Relaxed crystal structures

Ca2Pd9As3 (C2/c), relaxed in r2SCAN:
{"group": "C2/c", "cell": {"a": 13.631, "b": 7.611, "c": 10.123, "beta": 116.37}, "sites": [["Ca", "8f", 0.1739, 0.0876, 0.2441], ["Pd", "4e", 0, 0.3548, 0.25], ["Pd", "8f", 0.0544, 0.0624, 0.9148], ["Pd", "8f", 0.0932, 0.4069, 0.0271], ["Pd", "8f", 0.1041, 0.3198, 0.748], ["Pd", "8f", 0.232, 0.4145, 0.4375], ["As", "4c", 0.25, 0.25, 0], ["As", "8f", 0.0895, 0.2431, 0.5049]]}

Pd8B (Fm-3m), relaxed in r2SCAN:
{"group": "Fm-3m", "cell": {"a": 8.009}, "sites": [["B", "4a", 0, 0, 0], ["Pd", "24e", 0.2555, 0, 0], ["Pd", "8c", 0.25, 0.25, 0.25]]}

Pd8C (Fm-3m), relaxed in r2SCAN:
{"group": "Fm-3m", "cell": {"a": 7.994}, "sites": [["C", "4a", 0, 0, 0], ["Pd", "24e", 0.2532, 0, 0], ["Pd", "8c", 0.25, 0.25, 0.25]]}

CaPd6As (Fm-3m), relaxed in r2SCAN:
{"group": "Fm-3m", "cell": {"a": 7.991}, "sites": [["Ca", "4a", 0, 0, 0], ["Pd", "24d", 0, 0.25, 0.25], ["As", "4b", 0.5, 0.5, 0.5]]}

CaPd6BAs (F-43m), relaxed in r2SCAN:
{"group": "F-43m", "cell": {"a": 8.206}, "sites": [["B", "4a", 0, 0, 0], ["Pd", "24f", 0.2547, 0, 0], ["Ca", "4c", 0.25, 0.25, 0.25], ["As", "4d", 0.75, 0.75, 0.75]]}

Ca2Pd9As3 (C2/c), relaxed in revTPSS:
{"group": "C2/c", "cell": {"a": 13.534, "b": 7.543, "c": 10.051, "beta": 116.44}, "sites": [["Ca", "8f", 0.1751, 0.0842, 0.2453], ["Pd", "4e", 0, 0.3503, 0.25], ["Pd", "8f", 0.0545, 0.0636, 0.9138], ["Pd", "8f", 0.0939, 0.4074, 0.0302], ["Pd", "8f", 0.1022, 0.3236, 0.7482], ["Pd", "8f", 0.2298, 0.4131, 0.434], ["As", "4c", 0.25, 0.25, 0], ["As", "8f", 0.09, 0.2423, 0.507]]}
